Relaxed structures from a DFT study of these cases:
- a 2-atom Re cluster on bare α-Al2O3(0001)
- a single Re adatom on bare α-Al2O3(0001)
- a 3-atom Re cluster on bare α-Al2O3(0001)
- a 4-atom Re cluster on bare α-Al2O3(0001)
- a 5-atom Re cluster on bare α-Al2O3(0001)
- a 6-atom Re cluster on bare α-Al2O3(0001)

They can include metastable forms and reference structures, such as a clean host or a free molecule. Learned potentials proposed many of the starting structures, and made any amorphous part.

A slab (Al56O84Re5, net moment 1 μB), relaxed in PBEsol with the first 35 atoms held:
145
Lattice="12.5758 0 0 -6.2879 10.891 0 0 0 25.3" pbc="T T F"
Al 0.001 0 2
Al 8.085 1.556 2
Al 3.594 3.112 2
Al -0.897 4.668 2
Al 7.187 6.224 2
Al 2.696 7.78 2
Al -1.796 9.336 2
O 11.002 0.59 2.137
O 1.299 1.069 2.137
O 3.871 1.453 2.137
O 6.511 2.146 2.137
O 9.383 2.625 2.137
O -0.621 3.009 2.137
O 2.019 3.702 2.137
O 4.892 4.181 2.137
O 7.464 4.565 2.137
O -2.472 5.258 2.137
O 0.401 5.737 2.137
O 2.972 6.121 2.137
O 5.612 6.814 2.137
O -4.091 7.293 2.137
O -1.519 7.677 2.137
O 1.121 8.369 2.137
O 3.994 8.848 2.137
O 6.565 9.233 2.137
O -3.37 9.925 2.137
O -0.498 10.404 2.137
O 2.074 10.789 2.137
Al 5.39 1.038 3.002
Al 0.899 2.593 3.002
Al 8.984 4.149 3.002
Al 4.492 5.705 3.002
Al 0.001 7.261 3.002
Al -4.49 8.817 3.002
Al 3.594 10.373 3.002
Al 2.697 0.521 3.296
Al 10.778 2.072 3.286
Al 6.289 3.633 3.296
Al 1.802 5.183 3.295
Al -2.699 6.744 3.297
Al 5.39 8.296 3.296
Al 0.902 9.856 3.298
O 4.272 0.068 4.294
O 6.782 0.554 4.286
O 9.587 0.92 4.274
O -0.211 1.624 4.277
O 2.302 2.123 4.295
O 5.101 2.493 4.293
O 7.859 3.178 4.277
O 10.379 3.67 4.273
O 0.616 4.064 4.288
O 3.377 4.735 4.29
O 5.887 5.231 4.286
O 8.698 5.607 4.29
O -1.103 6.295 4.294
O 1.405 6.787 4.309
O 4.207 7.153 4.288
O 6.98 7.84 4.293
O -3.067 8.334 4.314
O -0.288 8.712 4.31
O 2.466 9.385 4.309
O 4.993 9.88 4.279
O -4.764 10.26 4.286
Al 8.073 1.55 5.163
Al 3.599 3.127 5.198
Al -0.915 4.666 5.155
Al 7.179 6.221 5.199
Al 2.721 7.764 5.22
Al -1.79 9.363 5.212
Al -6.281 10.883 5.154
Al 5.383 1.049 5.607
Al 0.931 2.593 5.615
Al 8.957 4.17 5.618
Al 4.499 5.706 5.603
Al 0.016 7.263 5.552
Al -4.484 8.802 5.607
Al 3.572 10.348 5.618
O 11.191 0.472 6.411
O 9.183 2.503 6.405
O -0.602 3.251 6.43
O 8.369 0.122 6.509
O 1.102 0.955 6.472
O 3.866 1.667 6.496
O 6.675 2.04 6.493
O 2.186 3.619 6.504
O 4.698 4.098 6.515
O 7.445 4.788 6.467
O -2.278 5.138 6.472
O 2.998 6.324 6.519
O 5.777 6.706 6.51
O 8.314 7.193 6.512
O 3.792 8.732 6.494
O 6.574 9.429 6.492
O -3.186 9.793 6.516
O -0.685 10.324 6.511
O 0.229 5.674 6.565
O -1.429 7.822 6.603
O 1.26 8.243 6.572
Al 10.778 2.074 7.196
Al 2.673 0.54 7.508
Al 6.306 3.64 7.515
Al 1.816 5.19 7.531
Al 5.375 8.305 7.516
Al -2.72 6.684 7.567
Al 0.933 9.897 7.574
Al -0.931 4.623 7.747
Al 6.267 10.883 7.735
Al 8.095 1.598 7.76
Al 3.563 3.109 7.794
Al 7.199 6.203 7.798
Al -1.789 9.353 7.833
Al 2.706 7.818 7.855
Al -0.026 7.275 8.287
O -0.44 1.602 8.524
O 10.431 3.474 8.496
O 9.697 1.138 8.592
O 2.433 2.007 8.627
O 7.713 3.108 8.607
O 8.707 5.75 8.648
O 1.552 6.665 8.649
O 5.146 9.809 8.624
O 7.004 0.491 8.687
O 5.101 2.715 8.657
O 3.16 4.627 8.694
O 6.068 5.109 8.672
Al 4.482 5.698 8.725
O -1.277 6.128 8.688
O 4.222 7.375 8.697
O 6.778 7.745 8.656
O -2.913 8.216 8.674
Al -4.497 8.826 8.741
O -0.251 8.942 8.662
O 2.361 9.373 8.708
O -4.798 10.502 8.654
O -2.21 10.882 8.673
Al 5.401 1.053 8.765
O 0.534 4.184 8.794
Al 0.933 2.465 9.327
Al 8.913 4.154 9.334
Al 3.65 10.388 9.263
Re 10.792 2.1 10.085
Re -0.382 4.261 10.819
Re 10.075 3.947 11.65
Re 0.145 2.295 11.854
Re 10.476 1.703 12.322

A slab (Al56O84Re5, net moment 1 μB), relaxed in rev-vdW-DF2 with the first 35 atoms held:
145
Lattice="12.5758 0 0 -6.2879 10.891 0 0 0 25.3" pbc="T T F"
Al 0.001 0 2
Al 8.085 1.556 2
Al 3.594 3.112 2
Al -0.897 4.668 2
Al 7.187 6.224 2
Al 2.696 7.78 2
Al -1.796 9.336 2
O 11.002 0.59 2.137
O 1.299 1.069 2.137
O 3.871 1.453 2.137
O 6.511 2.146 2.137
O 9.383 2.625 2.137
O -0.621 3.009 2.137
O 2.019 3.702 2.137
O 4.892 4.181 2.137
O 7.464 4.565 2.137
O -2.472 5.258 2.137
O 0.401 5.737 2.137
O 2.972 6.121 2.137
O 5.612 6.814 2.137
O -4.091 7.293 2.137
O -1.519 7.677 2.137
O 1.121 8.369 2.137
O 3.994 8.848 2.137
O 6.565 9.233 2.137
O -3.37 9.925 2.137
O -0.498 10.404 2.137
O 2.074 10.789 2.137
Al 5.39 1.038 3.002
Al 0.899 2.593 3.002
Al 8.984 4.149 3.002
Al 4.492 5.705 3.002
Al 0.001 7.261 3.002
Al -4.49 8.817 3.002
Al 3.594 10.373 3.002
Al 2.697 0.521 3.303
Al 10.778 2.072 3.292
Al 6.289 3.633 3.304
Al 1.801 5.183 3.303
Al -2.699 6.744 3.305
Al 5.39 8.296 3.304
Al 0.902 9.855 3.306
O 4.273 0.068 4.302
O 6.785 0.553 4.296
O 9.587 0.922 4.284
O -0.212 1.622 4.287
O 2.303 2.123 4.305
O 5.103 2.493 4.302
O 7.859 3.178 4.287
O 10.381 3.669 4.283
O 0.616 4.063 4.297
O 3.376 4.734 4.3
O 5.888 5.23 4.296
O 8.698 5.607 4.299
O -1.106 6.293 4.306
O 1.403 6.786 4.32
O 4.207 7.155 4.298
O 6.979 7.841 4.301
O -3.067 8.334 4.322
O -0.288 8.712 4.32
O 2.465 9.385 4.319
O 4.993 9.88 4.288
O -4.765 10.263 4.295
Al 8.073 1.552 5.177
Al 3.601 3.125 5.209
Al -0.913 4.664 5.166
Al 7.179 6.223 5.209
Al 2.718 7.764 5.23
Al -1.79 9.363 5.221
Al -6.282 10.882 5.167
Al 5.385 1.048 5.627
Al 0.931 2.592 5.63
Al 8.956 4.17 5.633
Al 4.499 5.705 5.624
Al 0.013 7.262 5.578
Al -4.483 8.804 5.627
Al 3.571 10.348 5.633
O 11.187 0.474 6.434
O 9.188 2.504 6.428
O 8.37 0.122 6.53
O 1.103 0.956 6.494
O 3.864 1.666 6.512
O 6.679 2.042 6.51
O -0.603 3.244 6.451
O 2.185 3.619 6.524
O 4.702 4.092 6.53
O 7.443 4.786 6.486
O -2.28 5.139 6.491
O 2.991 6.325 6.532
O 5.78 6.711 6.525
O 8.314 7.191 6.526
O 3.796 8.732 6.512
O 6.57 9.432 6.507
O -3.184 9.8 6.531
O -0.682 10.319 6.526
O 0.229 5.664 6.581
O -1.44 7.824 6.621
O 1.263 8.248 6.589
Al 10.778 2.074 7.227
Al 2.676 0.539 7.524
Al 6.306 3.638 7.532
Al 1.818 5.19 7.542
Al 5.378 8.304 7.531
Al -2.724 6.688 7.579
Al 0.929 9.898 7.586
Al 8.094 1.599 7.785
Al 3.567 3.108 7.814
Al -0.931 4.622 7.765
Al 7.197 6.206 7.817
Al -1.793 9.356 7.848
Al 6.268 10.882 7.759
Al 2.706 7.816 7.869
Al -0.029 7.276 8.38
O 10.432 3.48 8.532
O 9.691 1.132 8.632
O -0.433 1.599 8.562
O 2.435 2.008 8.65
O 7.714 3.11 8.638
O 6.998 0.493 8.714
O 5.101 2.71 8.69
O 3.164 4.627 8.72
O 6.064 5.113 8.699
O 8.704 5.755 8.671
O -1.282 6.124 8.719
O 1.555 6.663 8.68
O 4.22 7.369 8.723
O 6.783 7.747 8.686
O -2.917 8.222 8.704
O -0.259 8.949 8.694
O 2.356 9.366 8.73
O 5.143 9.809 8.65
O -4.797 10.496 8.684
O -2.205 10.883 8.702
O 0.533 4.178 8.818
Al 4.482 5.697 8.843
Al 5.4 1.054 8.872
Al -4.498 8.827 8.852
Al 3.643 10.377 9.294
Al 0.94 2.465 9.362
Al 8.91 4.162 9.366
Re 10.79 2.101 10.142
Re -0.374 4.279 10.864
Re 10.068 3.967 11.702
Re 0.167 2.304 11.904
Re 10.476 1.707 12.387

A slab (Al56O84Re6, net moment 2 μB), relaxed in r2SCAN+rVV10 with the first 35 atoms held:
146
Lattice="12.5758 0 0 -6.2879 10.891 0 0 0 25.3" pbc="T T F"
Al 0.001 0 2
Al 8.085 1.556 2
Al 3.594 3.112 2
Al -0.897 4.668 2
Al 7.187 6.224 2
Al 2.696 7.78 2
Al -1.796 9.336 2
O 11.002 0.59 2.137
O 1.299 1.069 2.137
O 3.871 1.453 2.137
O 6.511 2.146 2.137
O 9.383 2.625 2.137
O -0.621 3.009 2.137
O 2.019 3.702 2.137
O 4.892 4.181 2.137
O 7.464 4.565 2.137
O -2.472 5.258 2.137
O 0.401 5.737 2.137
O 2.972 6.121 2.137
O 5.612 6.814 2.137
O -4.091 7.293 2.137
O -1.519 7.677 2.137
O 1.121 8.369 2.137
O 3.994 8.848 2.137
O 6.565 9.233 2.137
O -3.37 9.925 2.137
O -0.498 10.404 2.137
O 2.074 10.789 2.137
Al 5.39 1.038 3.002
Al 0.899 2.593 3.002
Al 8.984 4.149 3.002
Al 4.492 5.705 3.002
Al 0.001 7.261 3.002
Al -4.49 8.817 3.002
Al 3.594 10.373 3.002
Al 2.697 0.518 3.287
Al 10.781 2.07 3.286
Al 6.282 3.629 3.278
Al 1.803 5.185 3.28
Al -2.692 6.747 3.283
Al 5.387 8.301 3.279
Al 0.896 9.855 3.284
O 4.283 0.064 4.272
O 6.793 0.56 4.278
O 9.592 0.948 4.297
O -0.223 1.623 4.289
O 2.3 2.115 4.282
O 5.105 2.486 4.274
O 7.875 3.173 4.285
O 10.387 3.689 4.304
O 0.624 4.04 4.276
O 3.381 4.728 4.281
O 5.904 5.22 4.267
O 8.699 5.593 4.278
O -1.131 6.262 4.307
O 1.386 6.776 4.28
O 4.196 7.159 4.272
O 6.972 7.851 4.266
O -3.089 8.336 4.277
O -0.293 8.704 4.278
O 2.475 9.403 4.279
O 4.984 9.911 4.278
O -4.778 10.273 4.276
Al 7.187 6.239 5.126
Al 0.002 0.007 5.178
Al 8.065 1.55 5.194
Al 3.602 3.103 5.183
Al -0.848 4.641 5.177
Al 2.679 7.777 5.165
Al -1.799 9.341 5.176
Al 8.969 4.142 5.534
Al 5.384 1.036 5.592
Al 0.914 2.585 5.6
Al 4.472 5.682 5.602
Al -0.012 7.262 5.596
Al -4.477 8.834 5.613
Al 3.583 10.393 5.587
O 5.798 6.696 6.39
O 6.536 9.466 6.424
O -3.172 9.832 6.442
O 8.368 0.119 6.483
O 11.163 0.452 6.54
O 1.107 0.973 6.478
O 3.882 1.663 6.482
O 6.683 2.032 6.476
O 9.204 2.566 6.511
O -0.615 3.227 6.474
O 2.199 3.599 6.473
O 4.725 4.069 6.458
O 7.498 4.765 6.508
O 0.173 5.633 6.49
O 2.969 6.351 6.461
O 8.293 7.178 6.452
O -1.519 7.877 6.474
O 1.294 8.26 6.471
O 3.806 8.766 6.457
O -0.675 10.307 6.473
O -2.464 5.112 6.663
Al 5.385 8.283 7.275
Al 2.693 0.504 7.489
Al 10.802 2.066 7.526
Al 6.273 3.639 7.496
Al 1.83 5.186 7.497
Al -2.719 6.815 7.517
Al 0.893 9.855 7.474
Al 7.142 6.273 7.665
Al 8.076 1.57 7.788
Al 3.605 3.138 7.765
Al -0.881 4.665 7.811
Al 2.708 7.764 7.752
Al -1.815 9.348 7.756
Al -6.256 10.853 7.786
Al 9.02 4.203 8.279
O 6.78 7.878 8.434
O 6.962 0.452 8.637
O 9.602 1.135 8.641
O -0.376 1.497 8.647
O 2.486 2.012 8.624
O 5.122 2.713 8.642
O 7.705 3.132 8.582
O -2.009 3.547 8.634
O 0.645 4.242 8.64
O 3.241 4.682 8.576
O 6.056 5.182 8.611
O -1.316 6.205 8.645
O 1.573 6.68 8.625
O 4.292 7.359 8.566
O -2.953 8.254 8.577
O -0.282 8.922 8.616
O 2.308 9.294 8.609
O -4.742 10.425 8.577
O -2.187 10.87 8.628
Al 5.389 1.051 8.799
Al 0.913 2.581 8.825
O 8.554 5.825 8.772
Al -0.006 7.268 8.8
O 5.164 9.727 8.764
Al 3.575 10.38 8.842
Al -4.453 8.832 9.235
Al 4.476 5.69 9.257
Re 5.591 8.065 10.341
Re 7.082 6.074 10.662
Re 7.663 8.224 11.702
Re 4.881 6.206 11.769
Re 5.527 8.311 12.778
Re 6.914 6.34 13.06

A slab (Al56O84Re6, net moment 2 μB), relaxed in r2SCAN+rVV10 with the first 35 atoms held:
146
Lattice="12.5758 0 0 -6.2879 10.891 0 0 0 25.3" pbc="T T F"
Al 0.001 0 2
Al 8.085 1.556 2
Al 3.594 3.112 2
Al -0.897 4.668 2
Al 7.187 6.224 2
Al 2.696 7.78 2
Al -1.796 9.336 2
O 11.002 0.59 2.137
O 1.299 1.069 2.137
O 3.871 1.453 2.137
O 6.511 2.146 2.137
O 9.383 2.625 2.137
O -0.621 3.009 2.137
O 2.019 3.702 2.137
O 4.892 4.181 2.137
O 7.464 4.565 2.137
O -2.472 5.258 2.137
O 0.401 5.737 2.137
O 2.972 6.121 2.137
O 5.612 6.814 2.137
O -4.091 7.293 2.137
O -1.519 7.677 2.137
O 1.121 8.369 2.137
O 3.994 8.848 2.137
O 6.565 9.233 2.137
O -3.37 9.925 2.137
O -0.498 10.404 2.137
O 2.074 10.789 2.137
Al 5.39 1.038 3.002
Al 0.899 2.593 3.002
Al 8.984 4.149 3.002
Al 4.492 5.705 3.002
Al 0.001 7.261 3.002
Al -4.49 8.817 3.002
Al 3.594 10.373 3.002
Al 2.699 0.516 3.287
Al 10.776 2.076 3.276
Al 6.29 3.634 3.283
Al 1.802 5.191 3.284
Al -2.696 6.745 3.285
Al 5.386 8.294 3.285
Al 0.901 9.851 3.285
O 4.279 0.063 4.29
O 6.785 0.563 4.276
O 9.601 0.931 4.267
O -0.194 1.612 4.282
O 2.307 2.114 4.299
O 5.107 2.487 4.286
O 7.864 3.176 4.266
O 10.398 3.674 4.277
O 0.614 4.045 4.277
O 3.372 4.715 4.294
O 5.889 5.228 4.28
O 8.694 5.604 4.285
O -1.114 6.298 4.273
O 1.401 6.785 4.276
O 4.201 7.145 4.273
O 6.971 7.851 4.285
O -3.093 8.35 4.284
O -0.29 8.722 4.289
O 2.477 9.395 4.278
O 4.99 9.884 4.269
O -4.779 10.293 4.305
Al 8.088 1.555 5.135
Al 3.617 3.106 5.202
Al -0.897 4.697 5.166
Al 7.175 6.229 5.183
Al 2.699 7.771 5.18
Al -1.8 9.338 5.187
Al 6.257 10.865 5.167
Al 0.915 2.604 5.516
Al 5.4 1.038 5.586
Al 8.974 4.175 5.601
Al 4.491 5.705 5.597
Al 0.006 7.272 5.592
Al -4.489 8.82 5.602
Al 3.579 10.348 5.614
O 8.348 0.12 6.44
O 11.215 0.487 6.412
O 9.182 2.526 6.4
O 3.815 8.722 6.442
O 3.905 1.652 6.497
O 6.69 2.038 6.498
O -0.576 3.187 6.466
O 2.162 3.561 6.523
O 4.705 4.077 6.49
O 7.456 4.764 6.467
O -2.266 5.135 6.461
O 0.215 5.646 6.461
O 2.977 6.319 6.478
O 5.786 6.701 6.484
O 8.304 7.193 6.472
O -1.51 7.891 6.485
O 1.297 8.259 6.473
O 6.582 9.475 6.479
O -3.195 9.826 6.492
O -0.664 10.337 6.523
O 1.095 1.11 6.645
Al 10.747 2.067 7.267
Al 2.718 0.509 7.545
Al 6.32 3.635 7.493
Al 1.799 5.207 7.501
Al -2.704 6.715 7.488
Al 5.369 8.312 7.497
Al 0.947 9.848 7.494
Al 8.127 1.555 7.689
Al 3.632 3.111 7.806
Al -0.902 4.673 7.756
Al 7.206 6.208 7.763
Al 2.711 7.805 7.765
Al -1.789 9.313 7.771
Al 6.229 10.867 7.811
Al 0.949 2.56 8.255
O 9.704 1.081 8.438
O 10.521 3.498 8.537
O 2.514 1.998 8.641
O 5.162 2.685 8.642
O 0.621 4.216 8.56
O 3.214 4.645 8.628
O 6.086 5.1 8.639
O 8.725 5.751 8.574
O -1.29 6.182 8.639
O 1.579 6.683 8.627
O 4.218 7.356 8.631
O 6.79 7.743 8.619
O -2.924 8.215 8.63
O -0.261 8.923 8.635
O 2.329 9.336 8.577
O 5.091 9.788 8.594
O -4.793 10.467 8.643
O 7.031 0.5 8.694
Al 5.408 1.012 8.684
O -0.442 1.578 8.699
O 7.757 3.038 8.689
O -2.182 10.83 8.654
Al 4.513 5.707 8.798
Al 0.006 7.262 8.803
Al -4.495 8.811 8.816
Al 9.015 4.188 9.25
Al 3.563 10.358 9.258
Re 10.7 2.068 10.293
Re 8.25 2.033 10.838
Re 9.741 0.313 11.737
Re 9.666 3.753 11.774
Re 11.14 2.013 12.681
Re 8.782 2.044 13.2

A slab (Al56O84Re6), relaxed in r2SCAN+rVV10 with the first 35 atoms held:
146
Lattice="12.5758 0 0 -6.2879 10.891 0 0 0 25.3" pbc="T T F"
Al 0.001 0 2
Al 8.085 1.556 2
Al 3.594 3.112 2
Al -0.897 4.668 2
Al 7.187 6.224 2
Al 2.696 7.78 2
Al -1.796 9.336 2
O 11.002 0.59 2.137
O 1.299 1.069 2.137
O 3.871 1.453 2.137
O 6.511 2.146 2.137
O 9.383 2.625 2.137
O -0.621 3.009 2.137
O 2.019 3.702 2.137
O 4.892 4.181 2.137
O 7.464 4.565 2.137
O -2.472 5.258 2.137
O 0.401 5.737 2.137
O 2.972 6.121 2.137
O 5.612 6.814 2.137
O -4.091 7.293 2.137
O -1.519 7.677 2.137
O 1.121 8.369 2.137
O 3.994 8.848 2.137
O 6.565 9.233 2.137
O -3.37 9.925 2.137
O -0.498 10.404 2.137
O 2.074 10.789 2.137
Al 5.39 1.038 3.002
Al 0.899 2.593 3.002
Al 8.984 4.149 3.002
Al 4.492 5.705 3.002
Al 0.001 7.261 3.002
Al -4.49 8.817 3.002
Al 3.594 10.373 3.002
Al 2.698 0.519 3.277
Al 10.778 2.077 3.282
Al 6.29 3.63 3.283
Al 1.795 5.187 3.286
Al -2.693 6.741 3.285
Al 5.389 8.296 3.279
Al 0.902 9.855 3.286
O 4.288 0.061 4.28
O 6.787 0.561 4.284
O 9.594 0.935 4.285
O -0.22 1.628 4.261
O 2.302 2.118 4.277
O 5.103 2.492 4.279
O 7.869 3.173 4.282
O 10.383 3.675 4.283
O 0.608 4.048 4.292
O 3.378 4.736 4.283
O 5.893 5.224 4.282
O 8.7 5.596 4.278
O -1.11 6.286 4.289
O 1.406 6.78 4.294
O 4.201 7.149 4.283
O 6.972 7.836 4.276
O -3.086 8.335 4.282
O -0.281 8.716 4.292
O 2.475 9.399 4.281
O 4.987 9.896 4.27
O -4.769 10.268 4.263
Al -0.004 0.009 5.112
Al 8.084 1.556 5.18
Al 3.592 3.117 5.163
Al -0.908 4.667 5.191
Al 7.197 6.214 5.166
Al 2.693 7.784 5.178
Al -1.786 9.332 5.176
Al 5.409 1.038 5.583
Al 0.887 2.62 5.608
Al 8.984 4.146 5.59
Al 4.486 5.691 5.584
Al 0.003 7.253 5.599
Al -4.474 8.8 5.594
Al 3.58 10.388 5.616
O 1.092 0.965 6.409
O 3.805 8.725 6.436
O 6.566 9.454 6.402
O -3.159 9.827 6.431
O 8.345 0.115 6.459
O 11.201 0.496 6.463
O 3.885 1.649 6.458
O 6.682 2.037 6.484
O 9.198 2.53 6.481
O -0.628 3.2 6.489
O 2.217 3.591 6.465
O 4.708 4.078 6.479
O 7.47 4.773 6.479
O -2.304 5.137 6.496
O 0.223 5.632 6.493
O 3.02 6.326 6.543
O 5.783 6.7 6.461
O 8.289 7.18 6.466
O -1.506 7.886 6.484
O 1.296 8.252 6.492
O -0.702 10.339 6.543
Al 2.663 0.526 7.265
Al 5.404 8.309 7.281
Al 10.768 2.055 7.479
Al 6.289 3.629 7.473
Al 1.792 5.165 7.506
Al -2.7 6.745 7.491
Al 0.915 9.859 7.5
Al 3.57 3.099 7.746
Al -6.272 10.888 7.661
Al 8.103 1.539 7.762
Al -0.875 4.63 7.784
Al 7.192 6.246 7.754
Al 2.708 7.816 7.784
Al -1.828 9.322 7.779
O -4.689 10.391 8.442
O 2.402 1.941 8.533
O 5.081 9.766 8.472
O 9.627 1.097 8.59
O 5.091 2.683 8.615
O 7.686 3.077 8.622
O -2.013 3.529 8.645
O 0.642 4.2 8.62
O 6.057 5.137 8.61
O 8.692 5.809 8.641
O -1.287 6.177 8.628
O 1.594 6.68 8.645
O 6.775 7.829 8.576
O -2.956 8.222 8.597
O -0.292 8.921 8.64
O 2.32 9.341 8.605
O 6.973 0.452 8.657
O -0.332 1.463 8.734
O 3.194 4.609 8.656
O 4.276 7.406 8.714
Al 5.404 1.039 8.822
Al 8.989 4.146 8.77
Al 4.477 5.699 8.799
Al 0.005 7.259 8.777
O -2.248 10.878 8.757
Al 0.972 2.669 9.345
Al -4.45 8.76 9.28
Al 3.51 10.407 9.283
Re 2.362 0.378 10.275
Re 5.503 8.806 10.278
Re -0.321 0.637 10.722
Re -5.201 9.74 11.555
Re 4.388 10.054 11.736
Re 1.398 1.791 11.775

A slab (Al56O84Re6, net moment 2 μB), relaxed in r2SCAN+rVV10 with the first 35 atoms held:
146
Lattice="12.5758 0 0 -6.2879 10.891 0 0 0 25.3" pbc="T T F"
Al 0.001 0 2
Al 8.085 1.556 2
Al 3.594 3.112 2
Al -0.897 4.668 2
Al 7.187 6.224 2
Al 2.696 7.78 2
Al -1.796 9.336 2
O 11.002 0.59 2.137
O 1.299 1.069 2.137
O 3.871 1.453 2.137
O 6.511 2.146 2.137
O 9.383 2.625 2.137
O -0.621 3.009 2.137
O 2.019 3.702 2.137
O 4.892 4.181 2.137
O 7.464 4.565 2.137
O -2.472 5.258 2.137
O 0.401 5.737 2.137
O 2.972 6.121 2.137
O 5.612 6.814 2.137
O -4.091 7.293 2.137
O -1.519 7.677 2.137
O 1.121 8.369 2.137
O 3.994 8.848 2.137
O 6.565 9.233 2.137
O -3.37 9.925 2.137
O -0.498 10.404 2.137
O 2.074 10.789 2.137
Al 5.39 1.038 3.002
Al 0.899 2.593 3.002
Al 8.984 4.149 3.002
Al 4.492 5.705 3.002
Al 0.001 7.261 3.002
Al -4.49 8.817 3.002
Al 3.594 10.373 3.002
Al 2.693 0.52 3.279
Al 10.78 2.075 3.283
Al 6.288 3.63 3.284
Al 1.797 5.188 3.284
Al -2.694 6.74 3.279
Al 5.392 8.297 3.285
Al 0.901 9.855 3.279
O 4.276 0.069 4.265
O 6.794 0.563 4.28
O 9.595 0.936 4.284
O -0.216 1.618 4.284
O 2.295 2.12 4.281
O 5.104 2.493 4.284
O 7.872 3.176 4.281
O 10.386 3.671 4.284
O 0.612 4.043 4.281
O 3.378 4.731 4.289
O 5.894 5.227 4.289
O 8.695 5.595 4.281
O -1.112 6.282 4.28
O 1.404 6.782 4.284
O 4.205 7.158 4.289
O 6.969 7.841 4.284
O -3.095 8.336 4.265
O -0.281 8.71 4.265
O 2.486 9.4 4.281
O 4.992 9.897 4.281
O -4.781 10.27 4.28
Al -1.796 9.335 5.109
Al 8.084 1.562 5.176
Al 3.591 3.112 5.181
Al -0.892 4.666 5.176
Al 7.188 6.221 5.181
Al 2.697 7.782 5.181
Al 6.285 10.888 5.176
Al 5.392 1.05 5.601
Al 0.894 2.601 5.58
Al 8.98 4.141 5.58
Al 4.492 5.705 5.594
Al 0.011 7.253 5.601
Al -4.503 8.812 5.601
Al 3.603 10.374 5.58
O -1.523 7.889 6.432
O -3.185 9.822 6.432
O -0.679 10.295 6.431
O 8.376 0.106 6.476
O 11.174 0.477 6.487
O 1.111 0.978 6.476
O 3.862 1.668 6.454
O 6.7 2.033 6.473
O 9.199 2.533 6.487
O -0.609 3.215 6.487
O 2.181 3.581 6.503
O 4.708 4.083 6.489
O 7.487 4.766 6.503
O -2.299 5.141 6.476
O 0.208 5.629 6.473
O 2.979 6.33 6.489
O 5.79 6.703 6.489
O 8.303 7.178 6.454
O 1.311 8.27 6.454
O 3.808 8.769 6.503
O 6.569 9.454 6.473
Al 2.68 0.524 7.394
Al -2.69 6.726 7.394
Al 0.911 9.865 7.394
Al 10.78 2.075 7.482
Al 6.285 3.617 7.492
Al 1.787 5.197 7.493
Al 5.405 8.302 7.492
Al -1.796 9.335 7.623
Al 8.064 1.549 7.767
Al 3.608 3.094 7.772
Al -0.893 4.69 7.767
Al 7.196 6.245 7.772
Al 2.672 7.777 7.772
Al -6.271 10.876 7.767
O 4.098 0.001 8.53
O -2.946 8.216 8.53
O -0.251 8.899 8.53
O 6.926 0.419 8.619
O 9.595 1.134 8.622
O -0.388 1.519 8.622
O 2.479 1.976 8.647
O 5.122 2.658 8.621
O 7.68 3.068 8.646
O -2.018 3.572 8.622
O 0.615 4.262 8.646
O 3.196 4.629 8.63
O 6.072 5.121 8.63
O 8.728 5.826 8.647
O -1.303 6.24 8.619
O 1.538 6.683 8.621
O 4.208 7.366 8.63
O 6.816 7.775 8.621
O 2.269 9.313 8.647
O 5.181 9.784 8.646
O -4.723 10.456 8.619
Al 0.903 2.6 8.746
Al 8.975 4.149 8.748
Al 3.598 10.366 8.747
Al 4.492 5.705 8.775
Al 5.415 1.059 9.158
Al 0.006 7.229 9.158
Al -4.521 8.828 9.158
Re -2.405 8.073 10.626
Re -0.396 9.441 10.625
Re -2.586 10.497 10.625
Re -0.965 8.234 12.668
Re -3.167 9.171 12.668
Re -1.254 10.61 12.666
